Relaxed structures from a DFT study of an O vacancy near the interface of amorphous HfO2 on amorphous SiO2

They can include metastable forms and reference structures, such as a clean host or a free molecule. Learned potentials proposed many of the starting structures, and made any amorphous part.

A reaction's end (HHf40O149Si35, charge +1), relaxed in r2SCAN:
225
Lattice="11 0 0 0 11 0 0 0 24.3671" pbc="T T T"
O 7.04 3.716 0.082
Hf 8.04 7.381 0.103
Si 7.993 2.393 0.181
Hf 3.295 10.759 0.234
O 0.798 8.695 0.498
O 1.21 3.275 0.555
O 7.028 1.272 0.929
Hf 4.346 7.594 0.904
O 9.313 2.819 1.072
Hf 10.618 4.635 1.104
O 6.256 8.032 1.232
O 1.589 0.279 1.266
Hf 10.798 10.342 1.255
O 8.731 5.832 1.415
O 9.046 8.74 1.365
Hf 7.256 10.105 1.462
O 3.961 0.889 1.879
O 3.383 9.26 1.892
O 9.055 0.159 1.96
Hf 2.222 2.117 2.069
O 0.668 5.894 2.247
O 4.191 3.377 2.522
O 3.461 6.702 2.483
Hf 5.657 1.959 2.692
O 0.226 9.17 2.94
O 5.814 10.803 2.912
O 0.212 1.553 2.96
O 7.381 3.027 2.959
Hf 9.261 1.903 3.077
Hf 7.907 4.982 3.102
O 9.822 4.158 3.197
Hf 1.662 7.676 3.177
O 7.562 9.197 3.29
O 1.633 3.546 3.418
Hf 9.361 8.345 3.371
Hf 3.696 10.464 3.506
O 5.975 5.518 3.569
Hf 3.979 5.069 3.681
O 2.553 1.034 3.942
O 8.332 6.701 4.233
Hf 0.406 5.036 4.269
O 8.184 0.63 4.354
O 10.936 7.154 4.353
O 2.717 8.782 4.486
O 5.386 1.69 4.643
O 2.206 6.005 4.602
Hf 6.657 10.165 4.821
Hf 1.109 2.015 4.978
O 9.981 2.347 5.167
O 4.657 10.195 5.223
O 9.301 9.124 5.279
O 3.858 3.887 5.36
O 7.611 4.459 5.413
O 6.154 8.242 5.409
Hf 6.57 6.3 5.518
O 4.529 6.297 5.579
O 0.264 0.202 5.657
O 1.215 3.898 5.836
O 10.156 5.337 5.896
Hf 9.183 0.419 6.09
Hf 9.812 7.327 6.138
Hf 4.113 8.364 6.137
Hf 4.429 2.173 6.329
Hf 9.069 3.677 6.486
O 2.405 1.636 6.623
Hf 2.693 5.129 6.604
O 7.294 10.692 6.684
O 8.039 6.831 7.038
O 8.354 1.911 7.191
O 0.363 8.026 7.199
Hf 0.817 10.07 7.158
O 2.76 9.689 7.341
O 3.026 7.013 7.378
O 4.858 0.532 7.542
O 5.858 2.857 7.629
O 9.803 10.324 7.739
O 5.043 8.652 7.918
O 3.356 3.679 7.986
O 0.001 2.968 8.106
O 1.117 5.513 8.084
Hf 6.743 0.952 8.233
O 5.705 5.722 8.215
O 8.981 4.537 8.304
Hf 1.817 2.178 8.525
O 0.912 0.358 8.687
Hf 1.65 7.389 8.823
Hf 7.619 5.978 8.859
Hf 4.008 10.315 8.96
Hf 5.052 3.936 9.27
Hf 10.805 4.532 9.322
Hf 4.856 7.349 9.43
O 3.311 1.23 9.546
O 6.069 10.382 9.569
O 8.399 1.026 9.657
O 3.148 8.481 9.684
O 0.363 8.85 9.668
Hf 10.076 10.744 9.719
O 6.924 7.545 9.849
O 3.666 5.791 9.935
O 5.907 2.116 10.1
O 6.94 4.464 10.115
O 9.379 6.192 10.161
O 1.362 3.484 10.333
O 0.977 6.276 10.555
Hf 7.881 2.729 10.708
O 9.053 9.228 10.709
O 9.755 3.535 10.901
Hf 7.047 9.343 11.024
O 10.834 0.835 11.128
O 3.971 3.615 11.056
H 9.014 6.002 11.077
Hf 10.498 7.742 11.12
O 5.12 8.286 11.338
O 3.903 10.536 11.311
Hf 4.139 1.617 11.449
Hf 2.551 5.025 11.487
Hf 0.244 2.534 11.942
O 7.284 10.959 12.106
Si 4.215 9.278 12.277
O 2.321 1.81 12.377
O 7.721 2.459 12.594
O 0.426 8.042 12.753
O 5.329 1.508 12.997
O 1.017 4.309 12.973
O 3.461 5.91 12.985
O 7.367 8.237 12.971
Si 6.897 1.149 13.127
O 2.99 8.665 13.122
Si 8.612 7.12 13.278
O 5.304 9.709 13.43
O 0.289 1.847 13.816
Si 1.819 1.365 13.898
O 7.818 5.92 14.09
O 1.939 10.795 14.073
O 9.662 4.136 14.24
Si 6.25 8.61 14.157
Si 4.326 6.04 14.34
Si 0.096 7.656 14.301
Si 0.244 4.556 14.431
O 5.415 7.259 14.353
O 9.502 7.881 14.475
Si 2.376 9.321 14.489
O 7.385 0.814 14.614
O 5.035 4.594 14.555
O 0.443 6.135 14.649
O 2.785 2.126 14.919
Si 8.417 4.788 15.089
O 1.097 8.589 15.142
O 7.085 9.294 15.361
O 3.517 9.356 15.628
O 7.218 3.844 15.671
O 3.482 6.334 15.709
O 0.717 3.872 15.809
Si 7.665 10.779 15.797
Si 5.606 3.927 15.925
O 4.966 2.47 16.256
O 9.217 10.904 16.263
Si 3.42 2.014 16.403
O 9.142 5.439 16.38
O 0.329 1.436 16.862
O 3.151 0.542 16.978
O 6.819 0.23 17.087
Si 0.915 2.954 17.121
Si 3.4 9.97 17.121
O 5.079 4.856 17.165
Si 4.216 6.242 17.163
O 2.519 2.955 17.369
O 5.333 7.387 17.411
Si 10.025 0.658 17.459
Si 8.928 5.714 17.948
O 4.754 9.828 17.912
O 2.343 9.108 17.984
O 7.598 6.527 18.19
O 9.173 1.807 18.258
O 3.11 6.514 18.314
Si 6.192 10.363 18.273
O 0.179 3.487 18.468
O 10.179 6.57 18.482
Si 6.445 7.524 18.583
O 7.053 9.029 18.597
O 10.378 10.558 18.595
O 8.725 4.338 18.761
Si 2.587 7.89 19.036
Si 9.711 3.114 19.068
O 6.027 0.293 19.555
O 1.205 7.578 19.737
Si 10.66 7.227 19.866
O 5.875 7.113 20.048
Si 9.914 10.2 20.106
O 3.613 8.381 20.207
O 9.868 8.594 20.245
O 8.464 10.796 20.494
Si 7.064 0.555 20.736
O 9.713 2.899 20.69
O 7.239 2.146 20.817
O 10.459 6.154 21.074
Si 4.713 7.571 21.078
O 10.985 10.886 21.119
Si 8.397 2.9 21.642
O 3.945 6.3 21.721
O 7.852 4.369 22.029
O 6.359 0.037 22.088
O 5.412 8.54 22.205
Si 0.464 0.334 22.581
O 1.017 1.874 22.578
Si 10.677 6.579 22.621
O 1.052 7.503 22.566
O 5.22 4.232 22.654
O 2.613 4.118 22.779
Si 3.895 5.149 22.872
O 1.762 10.286 22.943
Si 6.125 9.757 23.005
O 8.565 2.079 23.052
Si 6.699 4.651 23.144
O 9.444 7.452 23.135
Si 1.987 2.807 23.501
Si 1.619 8.664 23.497
O 6.755 6.189 23.554
O 10.806 5.334 23.66
O 10.441 0.018 23.763
O 3.204 8.603 23.846
O 7.498 9.354 23.777
O 3.103 1.795 24.112
O 3.951 5.912 24.293
O 5.255 10.259 24.305

A reaction's end (HHf40O149Si35, charge +1), relaxed in r2SCAN:
225
Lattice="11 0 0 0 11 0 0 0 24.3671" pbc="T T T"
O 7.039 3.713 0.082
Hf 8.049 7.369 0.134
Si 7.989 2.39 0.19
Hf 3.313 10.772 0.221
O 0.806 8.731 0.541
O 1.216 3.276 0.561
O 7.018 1.276 0.937
Hf 4.348 7.614 0.894
O 9.31 2.818 1.078
Hf 10.619 4.627 1.139
O 6.261 8.021 1.227
O 1.63 0.283 1.267
Hf 10.816 10.39 1.331
O 9.053 8.74 1.381
O 8.736 5.85 1.481
Hf 7.262 10.098 1.467
O 3.987 0.899 1.869
O 3.412 9.276 1.887
O 9.027 0.16 1.97
Hf 2.238 2.117 2.063
O 0.673 5.889 2.272
O 4.187 3.39 2.516
O 3.469 6.713 2.473
Hf 5.665 1.966 2.688
O 0.188 1.464 2.93
O 5.833 10.799 2.924
O 7.386 3.032 2.977
O 0.219 9.157 2.977
Hf 9.25 1.898 3.091
O 9.834 4.142 3.224
Hf 7.923 4.986 3.186
Hf 1.659 7.665 3.189
O 7.553 9.153 3.288
O 1.567 3.501 3.408
Hf 9.353 8.308 3.38
Hf 3.727 10.469 3.498
O 6 5.513 3.629
Hf 4.02 5.095 3.666
O 2.559 1.025 3.927
Hf 0.408 5.018 4.306
O 8.364 6.687 4.317
O 8.178 0.612 4.354
O 10.944 7.135 4.381
O 2.754 8.771 4.479
O 5.369 1.696 4.629
O 2.213 5.998 4.591
Hf 6.681 10.118 4.831
Hf 1.118 1.994 4.97
O 9.998 2.327 5.171
O 4.689 10.184 5.221
O 3.876 3.89 5.325
O 9.285 9.124 5.285
O 7.665 4.441 5.449
O 6.171 8.191 5.441
O 4.511 6.292 5.565
O 0.282 0.175 5.663
Hf 6.571 6.239 5.659
O 1.262 3.885 5.824
O 10.196 5.328 5.997
Hf 9.197 0.367 6.068
Hf 4.146 8.367 6.115
Hf 9.838 7.332 6.165
Hf 4.443 2.196 6.319
O 2.416 1.637 6.617
Hf 9.12 3.64 6.555
Hf 2.746 5.152 6.57
O 7.3 10.671 6.689
O 8.089 6.816 7.066
O 8.382 1.861 7.163
O 0.423 8.059 7.175
Hf 0.825 10.109 7.207
O 3.159 7.013 7.422
O 2.762 9.685 7.373
O 4.881 0.559 7.528
O 5.898 2.892 7.583
O 9.806 10.315 7.76
O 3.401 3.702 7.948
O 5.09 8.731 7.895
O 0.007 3.062 8.039
O 1.215 5.541 8.038
O 5.819 5.775 8.082
Hf 6.763 0.996 8.206
Hf 1.827 2.254 8.492
O 8.843 4.306 8.454
O 0.869 0.467 8.687
Hf 1.721 7.426 8.759
Hf 7.759 6.016 8.913
Hf 4.026 10.338 8.937
Hf 5.099 4.006 9.23
Hf 10.826 4.64 9.276
Hf 4.927 7.369 9.352
O 3.317 1.27 9.498
O 9.666 6.439 9.61
O 0.471 8.954 9.64
O 6.109 10.444 9.574
O 8.424 1.119 9.65
O 3.215 8.48 9.68
Hf 10.066 10.846 9.722
O 3.806 5.789 9.918
O 6.967 7.574 9.862
O 5.958 2.199 10.044
O 6.881 4.615 10.19
O 1.378 3.562 10.294
O 1.114 6.33 10.5
Hf 7.952 2.897 10.604
O 9.073 9.264 10.683
O 9.814 3.704 10.923
Hf 10.504 7.776 10.872
O 3.987 3.641 11.006
Hf 7.043 9.377 10.981
O 10.828 0.917 11.14
O 3.9 10.576 11.245
O 5.149 8.329 11.304
Hf 4.174 1.666 11.384
Hf 2.602 5.079 11.445
Hf 0.269 2.628 11.91
H 8.993 6.642 12.215
Si 4.176 9.299 12.192
O 7.332 10.89 12.178
O 2.358 1.883 12.337
O 7.812 2.441 12.465
O 0.238 7.827 12.656
O 5.397 1.547 12.908
O 1.027 4.372 12.983
O 3.494 5.907 13.001
O 7.299 8.21 13.017
O 2.909 8.692 12.994
Si 6.962 1.183 13.068
O 5.205 9.741 13.403
Si 8.403 7.108 13.507
Si 1.847 1.429 13.846
O 0.32 1.92 13.785
O 1.968 10.854 13.998
O 7.72 5.862 14.241
Si 0.065 7.601 14.236
Si 6.146 8.682 14.164
O 9.651 4.165 14.254
Si 0.254 4.554 14.446
Si 4.329 6.032 14.373
O 5.365 7.305 14.4
Si 2.333 9.355 14.377
O 9.465 7.83 14.476
O 7.396 0.917 14.599
O 5.085 4.608 14.597
O 0.43 6.132 14.731
O 2.801 2.17 14.893
O 1.014 8.652 14.975
Si 8.421 4.717 15.182
O 7.027 9.389 15.319
O 3.443 9.311 15.545
O 3.472 6.284 15.741
O 7.226 3.773 15.753
O 0.708 3.856 15.822
Si 7.647 10.862 15.774
Si 5.606 3.897 15.969
O 9.203 10.92 16.248
O 4.949 2.442 16.271
Si 3.397 1.997 16.386
O 9.17 5.381 16.441
O 3.091 0.507 16.896
O 0.31 1.427 16.87
Si 3.376 9.939 17.039
O 6.837 0.288 17.094
Si 0.9 2.939 17.136
O 5.074 4.818 17.211
Si 4.201 6.199 17.2
O 2.505 2.92 17.377
O 5.308 7.356 17.44
Si 10 0.66 17.464
O 4.775 9.84 17.753
O 2.367 9.068 17.946
Si 8.941 5.711 18.002
O 9.149 1.821 18.247
O 7.611 6.546 18.162
Si 6.176 10.375 18.231
O 3.088 6.474 18.343
O 0.164 3.478 18.481
O 10.193 6.571 18.519
Si 6.446 7.522 18.583
O 7.029 9.036 18.558
O 10.351 10.567 18.608
O 8.72 4.35 18.83
Si 2.6 7.879 19.035
Si 9.698 3.104 19.089
O 5.969 0.261 19.541
O 1.216 7.62 19.76
Si 10.677 7.239 19.9
O 5.914 7.112 20.061
Si 9.884 10.204 20.122
O 3.658 8.382 20.172
O 9.865 8.597 20.261
O 8.414 10.772 20.466
Si 7.016 0.532 20.72
O 9.694 2.853 20.702
O 7.21 2.12 20.809
O 10.486 6.161 21.101
Si 4.731 7.564 21.075
O 10.921 10.903 21.159
Si 8.37 2.866 21.645
O 3.942 6.295 21.696
O 7.836 4.342 22.019
O 6.327 0.013 22.077
O 5.412 8.518 22.222
Si 0.438 0.347 22.614
O 1.003 1.884 22.586
O 1.05 7.508 22.611
O 5.214 4.239 22.658
Si 10.679 6.581 22.656
O 2.605 4.128 22.775
Si 3.889 5.157 22.864
O 1.74 10.297 22.945
Si 6.133 9.738 23.013
O 8.54 2.053 23.056
Si 6.698 4.646 23.145
O 9.441 7.455 23.149
Si 1.983 2.815 23.501
Si 1.605 8.688 23.528
O 6.777 6.182 23.554
O 10.794 5.335 23.694
O 10.447 0.045 23.825
O 3.199 8.631 23.844
O 7.51 9.346 23.778
O 3.11 1.805 24.097
O 3.945 5.937 24.274
O 5.27 10.242 24.317

A reaction's end (HHf40O149Si35, charge +1), relaxed in r2SCAN:
225
Lattice="11 0 0 0 11 0 0 0 24.3671" pbc="T T T"
O 7.03 3.706 0.084
Hf 8.025 7.373 0.124
Si 7.994 2.392 0.188
Hf 3.288 10.756 0.242
O 0.791 8.686 0.515
O 1.19 3.285 0.567
O 7.029 1.266 0.925
Hf 4.329 7.591 0.909
O 9.306 2.822 1.088
Hf 10.598 4.64 1.137
O 6.238 8.034 1.229
O 1.582 0.265 1.285
Hf 10.791 10.325 1.284
O 9.039 8.727 1.381
O 8.711 5.84 1.46
Hf 7.258 10.102 1.47
O 3.958 0.885 1.882
O 3.399 9.268 1.888
O 9.046 0.154 1.967
Hf 2.212 2.115 2.071
O 0.637 5.901 2.287
O 4.176 3.371 2.51
O 3.439 6.7 2.487
Hf 5.651 1.953 2.689
O 5.821 10.795 2.916
O 0.2 1.544 2.967
O 7.374 3.013 2.971
O 0.2 9.13 2.965
Hf 9.249 1.896 3.093
O 9.811 4.151 3.229
Hf 7.887 4.973 3.158
Hf 1.64 7.649 3.21
O 7.551 9.159 3.291
O 1.611 3.547 3.418
Hf 9.337 8.292 3.394
Hf 3.701 10.465 3.506
O 5.954 5.492 3.61
Hf 3.962 5.057 3.671
O 2.547 1.031 3.941
Hf 0.379 5.019 4.323
O 8.326 6.668 4.289
O 8.175 0.601 4.354
O 10.918 7.129 4.42
O 2.717 8.78 4.489
O 5.36 1.689 4.63
O 2.184 6.002 4.612
Hf 6.663 10.116 4.832
Hf 1.102 2.01 4.975
O 9.973 2.334 5.181
O 4.671 10.177 5.216
O 3.856 3.883 5.345
O 9.272 9.098 5.301
O 7.616 4.425 5.426
O 6.144 8.189 5.423
O 0.262 0.18 5.635
Hf 6.536 6.239 5.612
O 4.482 6.287 5.584
O 1.236 3.891 5.838
O 10.158 5.314 6.018
Hf 9.182 0.362 6.075
Hf 4.112 8.359 6.124
Hf 9.812 7.32 6.203
Hf 4.425 2.178 6.322
Hf 9.054 3.631 6.537
O 2.397 1.621 6.621
Hf 2.722 5.147 6.598
O 7.293 10.643 6.692
O 8.034 6.777 7.047
O 8.346 1.845 7.157
O 0.398 8.057 7.216
Hf 0.839 10.098 7.154
O 2.774 9.698 7.33
O 3.087 7.021 7.434
O 4.864 0.539 7.522
O 5.877 2.868 7.594
O 9.828 10.31 7.751
O 5.06 8.695 7.9
O -0.001 2.997 8.049
O 3.374 3.674 7.96
O 1.191 5.51 8.07
O 5.755 5.737 8.115
Hf 6.746 0.96 8.217
Hf 1.82 2.208 8.511
O 8.808 4.255 8.458
O 0.916 0.384 8.691
Hf 1.651 7.396 8.823
Hf 7.698 5.975 8.901
Hf 4.004 10.325 8.934
Hf 5.076 3.969 9.233
Hf 10.796 4.574 9.261
Hf 4.869 7.344 9.357
O 3.326 1.251 9.519
O 9.654 6.423 9.489
O 8.423 1.069 9.64
O 6.058 10.417 9.566
O 3.155 8.482 9.678
Hf 10.095 10.764 9.723
O 6.917 7.54 9.838
O 0.393 8.88 9.75
O 3.717 5.778 9.914
O 5.95 2.162 10.051
O 6.861 4.572 10.184
O 1.364 3.509 10.301
Hf 7.954 2.855 10.581
O 1.024 6.265 10.559
O 9.03 9.22 10.637
O 9.81 3.675 10.925
Hf 10.335 7.622 10.905
O 3.989 3.62 11.021
Hf 7.032 9.342 10.972
O 10.83 0.888 11.127
O 5.104 8.297 11.303
O 3.884 10.561 11.294
Hf 4.192 1.643 11.403
Hf 2.572 5.021 11.447
Hf 0.254 2.588 11.923
O 7.299 10.889 12.125
Si 4.206 9.293 12.226
O 2.365 1.862 12.351
O 7.828 2.418 12.448
H 1.494 8.08 12.537
O 0.531 7.869 12.655
O 5.407 1.54 12.934
O 7.335 8.227 12.907
O 1.046 4.338 12.995
O 3.447 5.957 12.961
Si 6.975 1.165 13.053
Si 8.607 7.134 13.139
O 2.92 8.706 13.065
O 5.238 9.69 13.433
O 0.334 1.885 13.803
Si 1.872 1.439 13.871
O 7.869 5.935 13.997
Si 6.249 8.613 14.112
O 2.03 10.868 14.081
O 9.684 4.142 14.262
Si 4.323 6.051 14.313
O 5.43 7.255 14.341
Si 0.106 7.625 14.279
O 9.539 7.934 14.297
Si 0.267 4.545 14.449
O 5.017 4.599 14.525
Si 2.406 9.387 14.492
O 7.45 0.869 14.563
O 0.442 6.137 14.703
O 2.82 2.203 14.905
O 1.079 8.647 15.028
Si 8.427 4.835 15.054
O 7.111 9.322 15.279
O 7.222 3.896 15.629
O 3.517 9.32 15.641
O 3.482 6.357 15.684
Si 7.673 10.809 15.74
O 0.729 3.876 15.837
Si 5.613 3.954 15.898
O 4.991 2.495 16.255
O 9.101 5.541 16.344
O 9.21 10.904 16.266
Si 3.446 2.038 16.388
O 3.18 0.542 16.908
O 0.336 1.425 16.865
O 6.776 0.234 17.005
Si 0.928 2.939 17.138
O 5.085 4.887 17.134
Si 4.227 6.275 17.137
Si 3.407 9.977 17.127
O 2.533 2.935 17.384
O 5.354 7.413 17.377
Si 10.027 0.65 17.462
Si 8.918 5.731 17.932
O 4.748 9.839 17.939
O 2.333 9.134 17.986
O 7.594 6.531 18.24
Si 6.202 10.386 18.232
O 9.175 1.794 18.261
O 3.127 6.553 18.292
O 0.191 3.467 18.483
O 10.177 6.563 18.485
Si 6.444 7.553 18.572
O 7.069 9.053 18.551
O 10.388 10.551 18.596
O 8.729 4.323 18.687
Si 2.581 7.907 19.037
Si 9.708 3.112 19.058
O 6.068 0.335 19.502
O 1.199 7.566 19.722
Si 10.654 7.218 19.873
O 5.851 7.163 20.03
Si 9.92 10.196 20.111
O 3.585 8.396 20.224
O 9.869 8.59 20.245
O 8.471 10.797 20.486
Si 7.071 0.556 20.721
O 9.695 2.926 20.681
O 7.237 2.144 20.834
O 10.453 6.151 21.084
Si 4.694 7.581 21.082
O 10.979 10.883 21.134
Si 8.392 2.909 21.651
O 3.939 6.293 21.708
O 6.348 0.006 22.047
O 7.835 4.374 22.034
O 5.398 8.526 22.222
Si 0.449 0.33 22.603
O 0.995 1.873 22.595
Si 10.656 6.581 22.637
O 1.028 7.51 22.572
O 5.205 4.229 22.659
O 2.596 4.115 22.778
Si 3.879 5.147 22.869
Si 6.118 9.752 23.004
O 1.751 10.286 22.957
O 8.578 2.09 23.058
O 9.415 7.45 23.135
Si 6.683 4.647 23.154
Si 1.965 2.813 23.515
Si 1.605 8.663 23.51
O 6.74 6.181 23.574
O 10.784 5.346 23.689
O 10.431 0.004 23.786
O 3.192 8.6 23.849
O 7.488 9.353 23.785
O 3.076 1.802 24.135
O 3.928 5.913 24.287
O 5.243 10.279 24.286

A reaction's end (HHf40O149Si35, charge +1), relaxed in HSE06:
225
Lattice="11 0 0 0 11 0 0 0 24.3671" pbc="T T T"
O 7.023 3.701 0.079
Hf 8.04 7.368 0.128
Si 7.981 2.389 0.19
Hf 3.305 10.772 0.228
O 0.788 8.732 0.504
O 1.197 3.276 0.555
O 7.022 1.275 0.946
Hf 4.34 7.614 0.89
O 9.3 2.825 1.073
Hf 10.609 4.639 1.131
O 6.252 8.027 1.217
O 1.618 0.273 1.274
Hf 10.812 10.369 1.297
O 9.037 8.739 1.379
O 8.734 5.848 1.48
Hf 7.262 10.099 1.469
O 3.978 0.903 1.874
O 3.42 9.283 1.879
O 9.041 0.158 1.96
Hf 2.224 2.114 2.062
O 0.671 5.887 2.273
O 4.196 3.398 2.525
O 3.465 6.714 2.471
Hf 5.659 1.97 2.693
O 0.195 1.492 2.94
O 0.219 9.14 2.95
O 5.829 10.805 2.922
O 7.386 3.03 2.976
Hf 9.254 1.896 3.08
O 9.836 4.142 3.213
Hf 7.924 4.978 3.186
Hf 1.661 7.658 3.2
O 7.555 9.169 3.289
O 1.58 3.508 3.408
Hf 9.353 8.32 3.382
Hf 3.72 10.472 3.495
O 6.005 5.522 3.623
Hf 4.023 5.098 3.672
O 2.553 1.029 3.925
O 8.188 0.615 4.349
Hf 0.413 5.017 4.293
O 8.358 6.699 4.306
O 10.943 7.137 4.376
O 2.755 8.776 4.472
O 5.361 1.696 4.632
O 2.215 6.001 4.592
Hf 6.676 10.136 4.828
Hf 1.115 2.001 4.967
O 9.994 2.334 5.169
O 4.683 10.183 5.212
O 3.884 3.904 5.336
O 9.298 9.12 5.284
O 7.669 4.456 5.43
O 6.171 8.211 5.445
O 4.522 6.306 5.559
Hf 6.582 6.264 5.63
O 0.278 0.191 5.671
O 1.261 3.891 5.818
O 10.197 5.33 5.974
Hf 9.193 0.386 6.072
Hf 4.146 8.373 6.118
Hf 9.839 7.329 6.159
Hf 4.441 2.202 6.324
Hf 9.118 3.655 6.543
O 2.417 1.648 6.62
Hf 2.741 5.152 6.572
O 7.303 10.694 6.679
O 8.091 6.809 7.06
O 8.381 1.88 7.164
O 0.414 8.068 7.173
Hf 0.817 10.116 7.209
O 3.162 7.01 7.419
O 2.751 9.675 7.381
O 4.88 0.565 7.532
O 5.892 2.893 7.591
O 9.81 10.336 7.76
O 5.082 8.734 7.899
O 3.402 3.706 7.954
O 1.211 5.556 8.035
O 0.025 3.07 8.056
O 5.816 5.778 8.117
Hf 6.761 1.004 8.21
O 8.871 4.34 8.43
Hf 1.834 2.257 8.498
O 0.875 0.469 8.69
Hf 1.724 7.439 8.75
Hf 7.761 6.016 8.916
Hf 4.028 10.338 8.939
Hf 5.104 4.009 9.24
Hf 10.832 4.65 9.282
Hf 4.929 7.371 9.358
O 3.319 1.269 9.51
O 8.42 1.117 9.649
O 9.66 6.439 9.638
O 0.469 8.958 9.636
O 6.108 10.447 9.569
O 3.219 8.481 9.681
Hf 10.075 10.853 9.725
O 3.819 5.79 9.937
O 6.965 7.579 9.861
O 5.961 2.202 10.05
O 6.903 4.601 10.182
O 1.382 3.577 10.31
O 1.119 6.341 10.491
Hf 7.953 2.881 10.621
O 9.08 9.27 10.681
O 9.814 3.694 10.914
Hf 10.509 7.78 10.876
O 3.987 3.64 11.012
Hf 7.048 9.38 10.973
O 10.823 0.93 11.141
O 5.153 8.34 11.305
O 3.908 10.578 11.25
Hf 4.172 1.667 11.395
Hf 2.61 5.087 11.449
Hf 0.275 2.636 11.915
H 8.991 6.639 12.207
Si 4.181 9.304 12.198
O 7.329 10.882 12.179
O 2.356 1.882 12.354
O 7.816 2.426 12.476
O 0.235 7.801 12.66
O 5.405 1.541 12.908
O 1.015 4.374 12.994
O 3.497 5.904 13.014
O 7.3 8.201 13.01
O 2.91 8.707 12.996
Si 6.964 1.171 13.072
O 5.208 9.733 13.411
Si 8.403 7.101 13.499
O 0.317 1.937 13.791
Si 1.832 1.423 13.855
O 1.913 10.846 13.986
O 7.723 5.85 14.221
Si 0.059 7.584 14.239
Si 6.156 8.675 14.158
O 9.647 4.157 14.279
Si 4.336 6.033 14.38
O 5.375 7.301 14.4
Si 2.313 9.361 14.374
Si 0.247 4.544 14.46
O 9.462 7.819 14.47
O 7.403 0.903 14.597
O 5.084 4.608 14.607
O 0.419 6.121 14.745
O 2.795 2.128 14.914
O 1.008 8.636 14.971
Si 8.411 4.722 15.187
O 7.045 9.378 15.306
O 3.414 9.345 15.546
O 7.219 3.778 15.757
O 0.706 3.854 15.837
O 3.492 6.291 15.752
Si 7.659 10.848 15.767
Si 5.602 3.893 15.974
O 9.211 10.917 16.244
O 4.944 2.441 16.272
Si 3.398 1.989 16.404
O 9.136 5.413 16.441
O 3.106 0.512 16.95
O 0.315 1.425 16.87
Si 3.373 9.941 17.048
O 6.843 0.264 17.083
Si 0.903 2.933 17.144
O 5.07 4.804 17.219
Si 4.215 6.192 17.209
O 2.506 2.921 17.383
Si 10.008 0.657 17.459
O 5.337 7.328 17.455
O 4.785 9.81 17.73
Si 8.947 5.709 18.01
O 2.373 9.066 17.958
O 9.16 1.812 18.246
O 7.631 6.543 18.235
Si 6.177 10.358 18.218
O 3.104 6.478 18.346
O 0.175 3.457 18.496
O 10.209 6.557 18.517
Si 6.453 7.514 18.61
O 7.028 9.027 18.569
O 10.361 10.565 18.599
O 8.735 4.335 18.812
Si 2.607 7.875 19.04
Si 9.703 3.091 19.09
O 5.972 0.256 19.518
O 1.225 7.601 19.754
Si 10.685 7.234 19.894
O 5.909 7.118 20.082
Si 9.893 10.202 20.109
O 3.652 8.377 20.184
O 9.883 8.598 20.245
O 8.421 10.765 20.449
Si 7.018 0.512 20.7
O 9.678 2.847 20.703
O 7.203 2.098 20.809
O 10.48 6.167 21.1
Si 4.721 7.558 21.087
O 10.928 10.904 21.144
Si 8.354 2.853 21.643
O 3.934 6.285 21.695
O 7.815 4.325 22.014
O 6.325 10.977 22.044
O 5.396 8.5 22.244
Si 0.449 0.349 22.595
O 1.016 1.883 22.572
O 1.041 7.522 22.59
O 5.203 4.235 22.66
Si 10.673 6.594 22.651
O 2.602 4.124 22.782
Si 3.882 5.154 22.865
O 1.747 10.301 22.931
Si 6.123 9.73 23.009
O 8.526 2.051 23.058
Si 6.687 4.635 23.144
O 9.431 7.457 23.144
Si 1.974 2.816 23.505
Si 1.601 8.695 23.506
O 6.779 6.164 23.56
O 10.796 5.357 23.694
O 10.457 0.05 23.802
O 3.185 8.635 23.849
O 7.496 9.344 23.78
O 3.088 1.81 24.123
O 3.94 5.939 24.269
O 5.259 10.259 24.295
